Relaxed structures from a DFT study of Mn on Si's site in SiC (P63mc)

They can include metastable forms and reference structures, such as a clean host or a free molecule. Learned potentials proposed many of the starting structures, and made any amorphous part.

A periodic cell (C48MnSi47, charge +3), relaxed in r2SCAN:
96
Lattice="0 0 10.0772 9.2335 5.3309 0 0 10.6619 0" pbc="T T T"
Si 1.529 2.706 0.019
Si 4.61 2.661 0.011
Si 0.003 5.34 0.007
Si 3.081 5.336 0.007
Si 6.132 5.308 0.02
Si 1.576 7.988 0.016
Si 4.625 7.995 0.006
Si 7.705 8.032 0.016
Si 3.108 10.633 0.019
Si 6.16 10.661 0.008
Si 7.663 13.319 0.02
C 0.001 0.002 1.801
C 1.544 2.669 1.889
C 4.612 2.664 1.893
C 3.074 5.331 1.888
C 6.148 5.335 1.892
C 1.536 7.991 1.887
C 4.618 7.995 1.889
C 7.688 7.998 1.888
C 3.082 10.664 1.888
C 6.153 10.66 1.888
C 9.232 10.664 1.889
C 7.694 13.319 1.892
Si 0 1.827 2.514
Si 3.081 1.779 2.528
Si 4.608 4.438 2.531
Si 7.655 4.42 2.516
Si 1.538 4.452 2.529
Si -0.001 7.102 2.527
Si 3.088 7.103 2.528
Si 6.15 7.111 2.527
Si 1.581 9.748 2.514
Si 4.624 9.768 2.529
Si 7.694 9.785 2.529
Si 6.147 12.435 2.532
C 0.001 1.772 4.395
C 3.08 1.778 4.415
C 1.538 4.439 4.418
C 4.618 4.443 4.419
C 7.7 4.445 4.4
C 3.075 7.109 4.416
C 6.152 7.109 4.413
C 1.534 9.777 4.395
C 4.613 9.775 4.418
C 7.694 9.771 4.417
C 6.156 12.44 4.42
C 9.232 12.436 4.414
Si 1.545 2.663 5.032
Si 4.619 2.667 5.044
Si -0.001 5.326 5.04
Si 3.075 5.331 5.041
Si 6.152 5.338 5.034
Si 9.231 5.33 5.019
Si 1.531 7.99 5.031
Si 4.612 7.999 5.04
Si 7.685 7.994 5.031
Si 3.078 10.668 5.031
Si 6.153 10.66 5.041
Si 7.699 13.321 5.034
C 0.002 0.001 6.905
C 1.538 2.663 6.934
C 4.617 2.665 6.93
C 0.002 5.334 6.925
C 3.08 5.333 6.928
C 6.162 5.33 6.934
C 1.54 8.003 6.928
C 4.62 7.997 6.924
C 7.701 7.995 6.929
C 3.075 10.661 6.933
C 6.158 10.662 6.928
C 7.696 13.333 6.935
Si 1.533 0.885 7.517
Si 1.54 6.219 7.549
Si 7.704 6.218 7.522
Si 0.004 8.893 7.521
Si 6.156 8.885 7.549
Si 0 3.56 7.551
Si 3.083 3.557 7.552
Si 6.154 3.553 7.555
Si 4.616 6.223 7.551
Si 3.083 8.881 7.551
Si 7.697 11.548 7.551
Si 4.62 11.552 7.552
C 3.073 3.547 9.449
C -0.001 3.562 9.445
C 1.535 6.233 9.445
C 4.624 6.218 9.447
C 3.084 8.88 9.444
C 6.164 8.876 9.444
C 4.606 11.55 9.449
C 7.697 11.556 9.447
C 1.502 0.867 9.471
C 6.15 3.551 9.45
C 7.724 6.2 9.468
C 9.23 14.253 9.466
Mn 0.004 0.002 10.057

A periodic cell (C48MnSi47, charge +3, atomic moments summing to 2 μB), relaxed in r2SCAN:
96
Lattice="0 0 10.0772 9.2335 5.3309 0 0 10.6619 0" pbc="T T T"
Si 1.534 2.693 0.013
Si 4.615 2.664 0.003
Si 0.007 5.343 0.002
Si 3.085 5.334 0.003
Si 6.145 5.315 0.012
Si 1.57 7.99 0.01
Si 4.631 7.996 0.002
Si 7.704 8.026 0.01
Si 3.1 10.643 0.013
Si 6.163 10.666 0.003
Si 7.677 13.326 0.012
C 1.541 2.673 1.888
C 4.614 2.663 1.886
C 0.002 5.337 1.885
C 3.08 5.33 1.885
C 6.151 5.33 1.888
C 1.547 7.991 1.886
C 4.623 7.994 1.885
C 7.695 8.006 1.887
C 0.001 10.661 1.89
C 3.086 10.659 1.888
C 6.157 10.663 1.885
C 7.691 13.323 1.888
Si 0.005 1.809 2.514
Si 4.619 4.442 2.525
Si 7.679 4.432 2.517
Si 1.547 4.452 2.523
Si 0.01 7.111 2.521
Si 3.094 7.105 2.523
Si 6.165 7.113 2.521
Si 1.57 9.76 2.514
Si 4.63 9.774 2.523
Si 7.701 9.787 2.523
Si 3.083 12.441 2.521
Si 6.157 12.439 2.525
C 3.076 1.776 4.408
C 1.537 4.444 4.411
C 4.614 4.441 4.411
C 7.693 4.443 4.405
C 3.077 7.107 4.41
C 6.154 7.107 4.409
C 9.231 7.106 4.403
C 1.535 9.774 4.403
C 4.616 9.773 4.411
C 7.693 9.775 4.41
C 6.152 12.438 4.411
C 9.232 12.439 4.409
Si 1.529 2.664 5.038
Si 4.605 2.661 5.045
Si 3.067 5.326 5.046
Si 6.141 5.329 5.041
Si 9.223 5.327 5.03
Si 1.53 7.988 5.039
Si 4.605 7.993 5.045
Si 7.68 7.997 5.039
Si 3.069 10.659 5.038
Si 6.143 10.659 5.046
Si 9.222 10.658 5.045
Si 7.684 13.32 5.041
C 0 0 6.912
C 1.539 2.666 6.922
C 4.619 2.666 6.923
C 0.003 5.334 6.923
C 3.08 5.332 6.925
C 6.159 5.329 6.924
C 1.541 8 6.923
C 4.621 7.996 6.924
C 7.699 7.997 6.923
C 3.079 10.66 6.922
C 6.158 10.663 6.925
C 7.696 13.33 6.924
Si 1.531 0.884 7.536
Si 7.694 6.218 7.536
Si 9.232 14.218 7.536
Si 3.072 3.551 7.56
Si 6.149 3.551 7.563
Si 1.535 6.218 7.56
Si 4.612 6.216 7.561
Si 3.075 8.879 7.562
Si 6.151 8.884 7.561
Si 9.227 8.886 7.562
Si 4.609 11.549 7.56
Si 7.689 11.549 7.561
C 1.557 0.898 9.442
C 3.076 3.55 9.448
C 0.001 3.566 9.449
C 1.544 6.223 9.448
C 4.622 6.217 9.448
C 7.677 6.234 9.443
C 0.005 8.864 9.444
C 3.089 8.878 9.449
C 6.16 8.888 9.448
C 4.612 11.549 9.448
C 7.696 11.555 9.448
C 6.149 3.55 9.451
Mn 0.001 0.002 10.063

A periodic cell (C48MnSi47, charge +1, atomic moments summing to 2 μB), relaxed in r2SCAN:
96
Lattice="0 0 10.0772 9.2335 5.3309 0 0 10.6619 0" pbc="T T T"
Si 1.53 2.691 0.015
Si 0 5.342 0.003
Si 3.081 5.332 0.004
Si 6.14 5.313 0.013
Si 1.566 7.992 0.013
Si 4.627 7.992 0.003
Si 7.705 8.023 0.012
Si 3.096 10.64 0.014
Si 6.158 10.662 0.005
Si 4.611 13.322 0.005
Si 7.67 13.322 0.014
C 0 0 1.893
C 1.542 2.671 1.892
C 4.614 2.665 1.889
C 0.001 5.333 1.889
C 3.079 5.331 1.889
C 6.149 5.332 1.89
C 1.543 7.989 1.89
C 4.62 7.996 1.888
C 7.694 8.005 1.889
C 3.083 10.66 1.891
C 6.156 10.663 1.889
C 7.688 13.322 1.891
Si 1.539 4.449 2.525
Si 4.61 4.44 2.525
Si 7.668 4.428 2.514
Si 3.084 7.103 2.524
Si 6.154 7.11 2.52
Si 9.232 7.136 2.514
Si 1.561 9.757 2.513
Si 4.622 9.771 2.524
Si 7.693 9.782 2.526
Si 3.079 12.438 2.523
Si 6.147 12.434 2.526
Si 9.231 12.437 2.521
C 0.001 1.775 4.407
C 3.077 1.776 4.414
C 1.54 4.443 4.416
C 4.616 4.444 4.417
C 7.693 4.443 4.406
C 3.078 7.108 4.416
C 6.155 7.111 4.411
C 1.535 9.773 4.407
C 4.616 9.774 4.416
C 7.695 9.776 4.417
C 6.152 12.439 4.417
C 9.231 12.437 4.412
Si 1.542 2.666 5.034
Si 4.616 2.668 5.039
Si 0.002 5.33 5.039
Si 3.078 5.332 5.041
Si 6.154 5.336 5.033
Si 9.232 5.33 5.022
Si 1.537 7.992 5.032
Si 4.617 7.998 5.039
Si 7.694 7.998 5.031
Si 3.078 10.663 5.033
Si 6.156 10.662 5.04
Si 7.694 13.325 5.033
C 1.538 2.666 6.927
C 4.615 2.664 6.927
C 0.001 5.334 6.927
C 3.079 5.331 6.929
C 6.155 5.329 6.925
C 9.232 5.331 6.915
C 1.54 7.998 6.924
C 4.618 7.997 6.926
C 7.699 8 6.924
C 3.077 10.658 6.925
C 6.155 10.662 6.928
C 7.691 13.328 6.926
Si 1.539 0.887 7.531
Si 7.695 6.222 7.528
Si 0.001 8.884 7.528
Si 0.003 3.56 7.555
Si 3.08 3.555 7.555
Si 6.152 3.553 7.554
Si 1.541 6.22 7.554
Si 4.617 6.221 7.555
Si 3.082 8.882 7.555
Si 6.157 8.885 7.553
Si 4.617 11.55 7.554
Si 7.695 11.55 7.554
C 1.558 0.899 9.444
C 7.673 6.235 9.44
C 0.002 8.86 9.441
C 6.162 8.885 9.449
C 3.075 3.55 9.452
C 6.149 3.55 9.451
C 0.002 3.566 9.452
C 1.542 6.225 9.451
C 4.62 6.219 9.451
C 3.089 8.879 9.451
C 4.611 11.548 9.45
C 7.695 11.553 9.451
Mn 9.23 5.33 10.06

A periodic cell (C48MnSi47, charge -1, atomic moments summing to 3.5 μB), relaxed in r2SCAN:
96
Lattice="0 0 10.0772 9.2335 5.3309 0 0 10.6619 0" pbc="T T T"
C 1.539 2.669 1.885
C 4.615 2.665 1.886
C -0.001 5.331 1.886
C 3.077 5.33 1.89
C 6.149 5.33 1.887
C 1.543 7.991 1.886
C 4.616 7.996 1.886
C 7.692 8.002 1.886
C 3.081 10.66 1.885
C 6.155 10.662 1.89
C 7.69 13.322 1.887
C 9.228 5.327 1.963
Si 3.073 1.775 2.512
Si 1.537 4.442 2.515
Si 4.614 4.441 2.515
Si 7.687 4.438 2.516
Si 3.077 7.106 2.516
Si 6.155 7.106 2.513
Si 9.23 7.111 2.513
Si 1.54 9.769 2.514
Si 4.615 9.773 2.515
Si 7.692 9.774 2.516
Si 6.153 12.437 2.516
Si 9.232 12.44 2.513
C 3.075 1.776 4.411
C 1.538 4.445 4.41
C 4.614 4.44 4.411
C 7.689 4.44 4.424
C 0 7.109 4.411
C 3.081 7.106 4.411
C 6.156 7.108 4.411
C 9.231 7.111 4.422
C 1.54 9.771 4.422
C 4.618 9.772 4.41
C 7.694 9.777 4.411
C 6.152 12.438 4.411
Si 1.538 2.668 5.037
Si 4.614 2.664 5.039
Si 0 5.333 5.039
Si 3.078 5.33 5.037
Si 6.153 5.33 5.04
Si 1.542 7.995 5.039
Si 4.619 7.996 5.039
Si 7.694 8.001 5.039
Si 3.08 10.66 5.038
Si 6.155 10.662 5.037
Si 7.692 13.326 5.04
Si 9.232 5.33 5.053
C 0.001 0.001 6.949
C 1.541 2.673 6.919
C 4.618 2.667 6.925
C 0.001 5.331 6.925
C 3.079 5.332 6.921
C 6.15 5.33 6.923
C 1.545 7.992 6.922
C 4.617 7.997 6.926
C 7.694 8.004 6.921
C 3.086 10.66 6.92
C 6.157 10.663 6.921
C 7.691 13.323 6.923
Si 1.558 0.899 7.571
Si 0.001 3.553 7.56
Si 3.081 3.557 7.562
Si 6.159 3.556 7.561
Si 1.542 6.217 7.563
Si 4.615 6.221 7.564
Si 7.681 6.231 7.574
Si 0.003 8.868 7.574
Si 3.078 8.886 7.56
Si 6.155 8.889 7.563
Si 7.695 11.548 7.564
Si 4.621 11.551 7.562
C 1.665 0.962 9.418
C 7.574 6.295 9.427
C 0.005 8.743 9.429
C 0.001 3.552 9.453
C 3.095 3.574 9.453
C 6.162 3.558 9.454
C 1.55 6.195 9.454
C 4.595 6.226 9.455
C 3.077 8.887 9.453
C 6.14 8.907 9.454
C 7.689 11.529 9.454
C 4.643 11.556 9.453
Si 1.555 2.667 10.065
Si 4.622 2.669 10.07
Si 0 5.326 10.07
Si 3.079 5.331 10.076
Si 6.148 5.344 10.069
Mn 9.232 5.33 10.051
Si 1.537 7.98 10.068
Si 4.613 8 10.07
Si 7.679 8.003 10.067
Si 3.087 10.675 10.065
Si 6.156 10.663 10.076
Si 7.701 13.315 10.069

A periodic cell (C48MnSi47, charge -3, atomic moments summing to 2.7 μB), relaxed in r2SCAN:
96
Lattice="0 0 10.0772 9.2335 5.3309 0 0 10.6619 0" pbc="T T T"
Mn 9.185 5.303 0.057
C 1.545 2.674 1.892
C 4.621 2.668 1.883
C 0.003 5.333 1.885
C 3.081 5.332 1.887
C 6.155 5.337 1.883
C 1.543 7.995 1.887
C 4.621 7.998 1.884
C 7.696 8.001 1.886
C 3.089 10.663 1.893
C 6.158 10.665 1.887
C 7.699 13.324 1.884
C 0.033 0.018 2.065
Si 0.005 1.77 2.53
Si 3.076 1.776 2.519
Si 1.54 4.442 2.516
Si 4.622 4.446 2.514
Si 7.716 4.456 2.489
Si -0.001 7.112 2.516
Si 3.077 7.109 2.513
Si 6.159 7.106 2.516
Si 1.536 9.782 2.53
Si 4.617 9.775 2.516
Si 7.695 9.773 2.514
Si 6.161 12.443 2.514
C 3.069 1.772 4.417
C 1.535 4.447 4.412
C 4.607 4.437 4.407
C 7.678 4.434 4.411
C -0.001 7.112 4.413
C 3.083 7.103 4.406
C 6.159 7.106 4.413
C 9.23 7.13 4.431
C 1.556 9.76 4.431
C 4.618 9.768 4.412
C 7.692 9.781 4.407
C 6.145 12.434 4.407
Si 1.531 2.67 5.05
Si 4.611 2.662 5.04
Si 3.076 5.33 5.041
Si 6.154 5.321 5.036
Si 9.23 5.329 5.029
Si 1.548 7.995 5.044
Si 4.621 7.991 5.042
Si 7.698 8.005 5.044
Si 3.077 10.653 5.05
Si 6.154 10.662 5.041
Si 9.231 10.669 5.042
Si 7.684 13.331 5.036
C 1.532 2.667 6.928
C 4.606 2.66 6.925
C 3.07 5.327 6.925
C 6.14 5.325 6.91
C 9.222 5.324 6.919
C 1.544 7.989 6.914
C 4.618 7.989 6.927
C 7.69 8.006 6.914
C 3.075 10.657 6.928
C 6.148 10.657 6.925
C 9.228 10.667 6.928
C 7.681 13.317 6.91
Si 6.155 3.554 7.546
Si 1.532 0.885 7.576
Si 3.072 3.553 7.563
Si 1.539 6.223 7.564
Si 4.615 6.214 7.564
Si 7.68 6.226 7.558
Si 3.077 8.881 7.554
Si 6.159 8.883 7.564
Si 9.23 8.886 7.554
Si 4.613 11.546 7.562
Si 7.689 11.552 7.564
Si 9.23 14.199 7.559
C 1.619 0.935 9.43
C 0.007 3.567 9.449
C 6.156 3.554 9.44
C 7.577 6.316 9.376
C 0.024 8.733 9.377
C 3.093 8.884 9.449
C 3.088 3.565 9.457
C 1.56 6.204 9.457
C 4.608 6.218 9.458
C 6.153 8.911 9.457
C 7.688 11.544 9.458
C 4.631 11.554 9.456
Si 1.538 2.652 10.073
Si 4.621 2.669 10.067
Si 0.004 5.339 10.068
Si 3.084 5.33 10.072
Si 6.197 5.34 10.061
Si 1.535 8 10.061
Si 4.625 7.996 10.068
Si 7.695 7.992 10.06
Si 3.066 10.668 10.073
Si 6.157 10.667 10.072
Si 7.722 13.358 10.061

A periodic cell (C48MnSi47, charge -3, atomic moments summing to 4 μB), relaxed in r2SCAN:
96
Lattice="0 0 10.0772 9.2335 5.3309 0 0 10.6619 0" pbc="T T T"
Mn 0.009 0.006 0.029
C 1.538 2.666 1.886
C 4.618 2.666 1.884
C -0.001 5.33 1.884
C 3.078 5.33 1.888
C 6.157 5.329 1.885
C 1.54 7.997 1.886
C 4.615 7.996 1.884
C 7.696 7.997 1.886
C 3.078 10.661 1.886
C 6.155 10.662 1.888
C 7.694 13.329 1.886
C -0.001 0 2.076
Si 3.072 1.774 2.514
Si 1.536 4.437 2.514
Si 4.619 4.443 2.514
Si 7.705 4.449 2.537
Si 3.071 7.109 2.514
Si 6.157 7.105 2.514
Si 9.23 7.091 2.535
Si 1.523 9.78 2.535
Si 4.61 9.774 2.514
Si 7.692 9.767 2.514
Si 6.157 12.441 2.515
Si 9.231 12.442 2.514
C 3.069 1.772 4.41
C 1.531 4.445 4.408
C 4.605 4.436 4.407
C 7.67 4.429 4.441
C 3.076 7.102 4.407
C 6.152 7.104 4.41
C 9.226 7.125 4.438
C 1.55 9.759 4.437
C 4.614 9.766 4.408
C 7.688 9.776 4.407
C 6.143 12.433 4.408
C 9.227 12.439 4.41
Si 1.531 2.668 5.046
Si 4.607 2.66 5.041
Si 3.073 5.328 5.039
Si 6.145 5.323 5.046
Si 9.23 5.329 5.045
Si 1.541 7.993 5.045
Si 4.616 7.99 5.04
Si 7.692 8 5.045
Si 3.076 10.654 5.046
Si 6.15 10.659 5.038
Si 9.227 10.665 5.04
Si 7.682 13.323 5.046
C 1.538 2.676 6.918
C 4.612 2.663 6.926
C 3.072 5.33 6.921
C 6.14 5.326 6.918
C 9.228 5.328 6.933
C 1.544 7.987 6.918
C 4.614 7.994 6.925
C 7.689 8.007 6.917
C 3.086 10.656 6.917
C 6.152 10.658 6.921
C 9.23 10.661 6.925
C 7.682 13.316 6.918
Si 1.552 0.896 7.565
Si 0.001 3.551 7.554
Si 3.077 3.557 7.559
Si 6.159 3.556 7.555
Si 1.54 6.218 7.56
Si 4.614 6.219 7.558
Si 7.682 6.226 7.566
Si 3.076 8.887 7.554
Si 6.155 8.886 7.559
Si 4.619 11.548 7.559
Si 7.693 11.548 7.558
Si 9.232 14.202 7.565
C 1.691 0.976 9.389
C 0.011 3.555 9.45
C 7.566 6.306 9.389
C 0.011 8.73 9.39
C 3.084 8.894 9.45
C 3.106 3.581 9.453
C 6.171 3.563 9.45
C 1.559 6.199 9.454
C 4.6 6.232 9.453
C 6.148 8.912 9.453
C 7.697 11.53 9.453
C 4.655 11.561 9.453
Si 1.563 2.658 10.061
Si 4.631 2.674 10.066
Si 0.009 5.327 10.066
Si 3.087 5.337 10.073
Si 6.168 5.355 10.059
Si 1.53 7.995 10.06
Si 4.617 8.006 10.066
Si 7.689 7.989 10.06
Si 3.084 10.686 10.061
Si 6.165 10.666 10.073
Si 7.721 13.326 10.059

A periodic cell (C48MnSi47, charge -2, atomic moments summing to 4.2 μB), relaxed in r2SCAN:
96
Lattice="0 0 10.0772 9.2335 5.3309 0 0 10.6619 0" pbc="T T T"
Mn 0 0 0.03
C 1.537 2.667 1.887
C 4.616 2.666 1.885
C 0 5.331 1.884
C 3.078 5.33 1.889
C 6.155 5.33 1.886
C 1.541 7.996 1.886
C 4.617 7.997 1.884
C 7.695 7.999 1.887
C 3.078 10.66 1.887
C 6.155 10.663 1.889
C 7.693 13.328 1.886
C 0 0 2.077
Si 3.071 1.774 2.512
Si 1.538 4.438 2.511
Si 4.62 4.444 2.511
Si 7.706 4.45 2.533
Si 3.074 7.109 2.511
Si 6.159 7.105 2.511
Si 9.231 7.092 2.531
Si 1.524 9.78 2.531
Si 4.612 9.775 2.51
Si 7.693 9.77 2.511
Si 6.157 12.441 2.511
Si 9.232 12.444 2.511
C 3.073 1.775 4.412
C 1.538 4.448 4.407
C 4.611 4.439 4.407
C 7.676 4.432 4.439
C -0.001 7.111 4.412
C 3.083 7.104 4.407
C 6.158 7.106 4.412
C 9.232 7.129 4.437
C 1.556 9.762 4.437
C 4.621 9.77 4.407
C 7.694 9.781 4.408
C 6.149 12.436 4.407
Si 0 0.001 5.039
Si 1.534 2.672 5.043
Si 4.612 2.663 5.037
Si 0 5.336 5.036
Si 3.078 5.33 5.034
Si 6.152 5.325 5.042
Si 1.547 7.996 5.042
Si 4.621 7.995 5.036
Si 7.698 8.004 5.042
Si 3.082 10.655 5.042
Si 6.155 10.662 5.034
Si 7.687 13.328 5.042
C 0.001 0 6.93
C 1.542 2.678 6.917
C 4.616 2.665 6.925
C 0 5.333 6.924
C 3.078 5.332 6.92
C 6.144 5.328 6.916
C 1.548 7.988 6.916
C 4.619 7.995 6.923
C 7.691 8.009 6.917
C 3.09 10.658 6.917
C 6.156 10.662 6.92
C 7.686 13.318 6.916
Si 1.553 0.897 7.57
Si 0 3.552 7.558
Si 3.078 3.556 7.565
Si 6.16 3.557 7.558
Si 1.541 6.22 7.565
Si 4.617 6.219 7.565
Si 7.683 6.227 7.57
Si 0.001 8.871 7.57
Si 3.076 8.886 7.558
Si 6.157 8.886 7.565
Si 4.619 11.549 7.565
Si 7.694 11.55 7.565
C 1.68 0.97 9.391
C 7.557 6.301 9.39
C 0.002 8.724 9.39
C 0.001 3.551 9.45
C 3.096 3.575 9.455
C 6.161 3.557 9.451
C 1.55 6.194 9.455
C 4.59 6.225 9.455
C 3.076 8.887 9.45
C 6.139 8.907 9.455
C 7.686 11.525 9.455
C 4.644 11.555 9.455
Si 1.553 2.654 10.062
Si 4.623 2.669 10.068
Si 0 5.324 10.067
Si 3.078 5.332 10.075
Si 6.16 5.35 10.061
Si 1.522 7.991 10.061
Si 4.61 8.001 10.067
Si 7.681 7.985 10.061
Si 3.075 10.68 10.062
Si 6.156 10.662 10.075
Si 7.713 13.322 10.061

A periodic cell (C48MnSi47, atomic moments summing to 2.8 μB), relaxed in r2SCAN:
96
Lattice="0 0 10.0772 9.2335 5.3309 0 0 10.6619 0" pbc="T T T"
Si 1.558 2.683 0.002
Si 3.079 5.341 0.002
Si 6.135 5.32 0.001
Si 1.545 7.998 0.004
Si 4.616 7.995 -0.001
Si 7.701 8.002 0.004
Si 3.099 10.671 0.002
Si 6.163 10.655 0.002
Si 9.232 10.662 -0.001
Si 7.675 13.309 0.001
C 0.003 0.002 1.92
C 1.546 2.676 1.889
C 4.616 2.665 1.887
C 0.001 5.333 1.888
C 3.078 5.336 1.89
C 6.149 5.328 1.888
C 1.541 7.998 1.889
C 4.619 7.997 1.888
C 7.698 7.997 1.889
C 3.089 10.663 1.889
C 6.159 10.658 1.89
C 7.689 13.321 1.888
Si 0.008 1.79 2.514
Si 3.078 1.778 2.518
Si 1.54 4.448 2.521
Si 4.611 4.441 2.52
Si 3.079 7.109 2.521
Si 6.155 7.106 2.517
Si 1.554 9.773 2.514
Si 4.621 9.773 2.521
Si 7.696 9.774 2.521
Si 6.15 12.434 2.52
Si 9.231 12.44 2.518
Si 7.684 15.097 2.511
C 0.001 1.778 4.415
C 3.077 1.777 4.412
C 1.538 4.446 4.414
C 4.612 4.441 4.413
C 7.692 4.441 4.416
C 3.076 7.11 4.415
C 6.154 7.107 4.412
C 1.539 9.775 4.414
C 4.618 9.772 4.414
C 7.695 9.772 4.415
C 6.151 12.435 4.413
C 9.231 12.439 4.412
Si 0.001 0.001 5.038
Si 1.541 2.669 5.035
Si 4.614 2.665 5.039
Si -0.001 5.331 5.04
Si 3.076 5.333 5.038
Si 6.151 5.329 5.035
Si 1.536 7.997 5.037
Si 4.617 7.996 5.04
Si 7.694 7.995 5.036
Si 3.08 10.663 5.036
Si 6.156 10.659 5.039
Si 7.69 13.324 5.035
C 0.004 0.002 6.935
C 1.539 2.672 6.922
C 4.613 2.664 6.926
C 3.075 5.334 6.924
C 6.148 5.326 6.922
C 1.537 7.997 6.926
C 4.614 7.996 6.927
C 7.694 7.995 6.926
C 3.082 10.66 6.923
C 6.155 10.659 6.924
C 9.232 10.661 6.926
C 7.686 13.323 6.921
Si 7.685 6.215 7.547
Si 9.223 14.208 7.549
Si 1.554 0.899 7.56
Si 0.002 3.553 7.558
Si 3.079 3.559 7.559
Si 6.151 3.551 7.557
Si 1.537 6.221 7.557
Si 4.613 6.22 7.558
Si 3.077 8.887 7.559
Si 6.155 8.883 7.557
Si 4.62 11.549 7.559
Si 7.692 11.546 7.558
C 1.64 0.953 9.438
C 7.621 6.229 9.435
C 9.2 14.14 9.435
C 0.007 3.554 9.453
C 3.088 3.576 9.452
C 1.537 6.221 9.451
C 4.606 6.225 9.451
C 3.08 8.891 9.454
C 6.155 8.882 9.451
C 4.637 11.548 9.452
C 7.691 11.534 9.452
C 6.149 14.21 9.451
Mn 0.02 10.67 10.035
Si 4.614 2.664 10.075

A periodic cell (C48MnSi47, charge +3), relaxed in r2SCAN:
96
Lattice="0 0 10.0772 9.2335 5.3309 0 0 10.6619 0" pbc="T T T"
C 1.488 2.636 1.897
C 4.601 2.662 1.882
C 3.07 5.32 1.882
C 6.15 5.326 1.885
C 9.231 5.379 1.905
C 1.534 8.01 1.882
C 4.625 7.995 1.884
C 7.735 7.971 1.908
C 3.084 10.655 1.878
C 6.163 10.651 1.881
C 9.231 10.669 1.879
C 7.697 13.333 1.885
Si 4.607 4.435 2.528
Si 7.658 4.434 2.542
Si 1.524 4.479 2.537
Si 0.002 7.118 2.527
Si 3.08 7.108 2.528
Si 6.13 7.078 2.542
Mn 9.232 7.108 2.518
Si 1.579 9.766 2.536
Si 4.626 9.769 2.526
Si 7.707 9.811 2.537
Si 3.102 12.405 2.536
Si 6.157 12.438 2.528
C -0.001 1.776 4.331
C 1.534 4.446 4.414
C 4.611 4.44 4.414
C 7.685 4.437 4.42
C 3.073 7.106 4.415
C 6.146 7.103 4.419
C 1.543 9.771 4.414
C 4.614 9.771 4.415
C 7.693 9.779 4.415
C 3.078 12.432 4.413
C 6.152 12.436 4.415
C 9.23 12.437 4.417
Si 1.582 2.691 5.034
Si 4.621 2.67 5.049
Si 3.084 5.334 5.049
Si 1.532 7.986 5.048
Si 4.602 8.002 5.049
Si 7.644 8.022 5.035
Si 6.142 10.662 5.048
Si 7.691 13.312 5.049
Si 9.229 15.937 5.034
Si 6.144 5.324 5.057
Si 3.081 10.657 5.051
Si 9.231 10.666 5.052
C 0 0.012 6.91
C 1.53 2.66 6.909
C 0 5.336 6.931
C 3.074 5.329 6.931
C 6.151 5.328 6.934
C 1.54 8.001 6.931
C 4.62 7.993 6.93
C 7.705 7.99 6.91
C 3.083 10.659 6.93
C 6.161 10.66 6.93
C 4.614 13.324 6.931
C 7.695 13.331 6.93
Si 0.001 3.559 7.542
Si 7.688 6.215 7.546
Si 1.545 11.548 7.541
Si 3.08 3.554 7.551
Si 1.539 6.222 7.56
Si 4.613 6.218 7.564
Si 3.08 8.885 7.561
Si 6.154 8.883 7.552
Si 4.62 11.548 7.561
Si 7.696 11.551 7.561
Si 6.154 14.214 7.563
Si 9.232 14.216 7.551
C 0.004 3.564 9.442
C 7.692 6.218 9.445
C 1.549 11.548 9.441
C 3.075 3.553 9.462
C 6.155 3.554 9.456
C 1.539 6.226 9.452
C 4.617 6.218 9.456
C 0.003 8.895 9.463
C 3.086 8.885 9.452
C 6.167 8.882 9.463
C 4.623 11.546 9.452
C 7.7 11.556 9.452
Si 0.004 0.019 10.032
Si 1.53 2.659 10.026
Si 7.713 7.991 10.033
Si 0.003 5.344 10.066
Si 3.075 5.338 10.069
Si 6.148 5.327 10.069
Si 1.548 8.001 10.067
Si 4.619 7.992 10.069
Si 3.091 10.657 10.065
Si 6.165 10.668 10.067
Si 4.621 13.32 10.069
Si 7.691 13.33 10.07

A periodic cell (C48MnSi47, charge +3, atomic moments summing to 2 μB), relaxed in r2SCAN:
96
Lattice="0 0 10.0772 9.2335 5.3309 0 0 10.6619 0" pbc="T T T"
Si 0.009 5.34 0.002
Si 3.084 5.335 0.004
Si 6.161 5.333 0.004
Si 1.55 8.001 0.003
Si 4.627 7.999 0.004
Si 3.091 10.663 0.002
Si 6.167 10.668 0.004
Si 4.625 13.328 0.005
Si 7.703 13.333 0.004
C 1.549 2.671 1.879
C 4.61 2.663 1.885
C 3.074 5.325 1.885
C 6.148 5.326 1.889
C 1.542 8 1.885
C 4.621 7.992 1.886
C 7.682 8.007 1.883
C 0.003 10.647 1.883
C 3.087 10.654 1.884
C 6.16 10.662 1.885
C 9.232 10.673 1.884
C 7.694 13.333 1.886
Mn 0.001 1.778 2.515
Si 4.612 4.439 2.524
Si 7.675 4.441 2.534
Si 1.531 4.468 2.531
Si 0.005 7.119 2.521
Si 3.083 7.11 2.524
Si 6.144 7.091 2.534
Si 1.568 9.768 2.529
Si 4.629 9.772 2.521
Si 7.705 9.8 2.529
Si 3.097 12.418 2.531
Si 6.161 12.441 2.525
C 1.537 4.449 4.412
C 4.612 4.44 4.412
C 3.075 7.105 4.411
C 6.146 7.104 4.416
C 9.23 7.106 4.417
C 1.542 9.765 4.412
C 4.617 9.77 4.411
C 7.689 9.78 4.413
C 3.082 12.434 4.412
C 6.152 12.438 4.412
C 9.231 12.441 4.41
C 7.686 15.098 4.416
Si 1.556 2.676 5.027
Si 3.072 5.331 5.043
Si 6.141 5.324 5.048
Si 1.531 7.988 5.042
Si 4.601 7.995 5.044
Si 7.664 8.008 5.031
Si 3.074 10.655 5.042
Si 6.144 10.661 5.043
Si 9.224 10.664 5.042
Si 4.613 13.323 5.043
Si 7.684 13.316 5.044
Si 9.227 15.961 5.03
C 0.002 0.003 6.914
C 1.538 2.664 6.911
C 0.002 5.335 6.921
C 3.08 5.331 6.924
C 6.156 5.33 6.926
C 1.542 7.996 6.924
C 4.62 7.995 6.925
C 7.699 7.996 6.915
C 3.083 10.66 6.921
C 6.158 10.663 6.924
C 4.618 13.327 6.924
C 7.696 13.328 6.925
Si 9.226 8.884 7.55
Si 1.534 11.546 7.549
Si 6.146 3.549 7.566
Si 3.071 3.55 7.557
Si 1.531 6.217 7.564
Si 4.607 6.215 7.566
Si 7.686 6.215 7.552
Si 3.07 8.882 7.564
Si 6.149 8.882 7.558
Si 4.61 11.546 7.564
Si 7.687 11.546 7.565
Si 9.227 14.212 7.558
C 0.002 3.558 9.438
C 3.076 3.552 9.45
C 1.541 6.221 9.449
C 7.695 6.219 9.441
C 3.083 8.883 9.449
C 1.544 11.548 9.437
C 4.62 11.55 9.449
C 7.696 11.555 9.449
C 6.154 3.554 9.451
C 4.617 6.217 9.451
C 0.003 8.889 9.451
C 6.162 8.884 9.452
Si 0.008 0.013 10.054
Si 1.538 2.663 10.053
Si 7.712 7.995 10.054
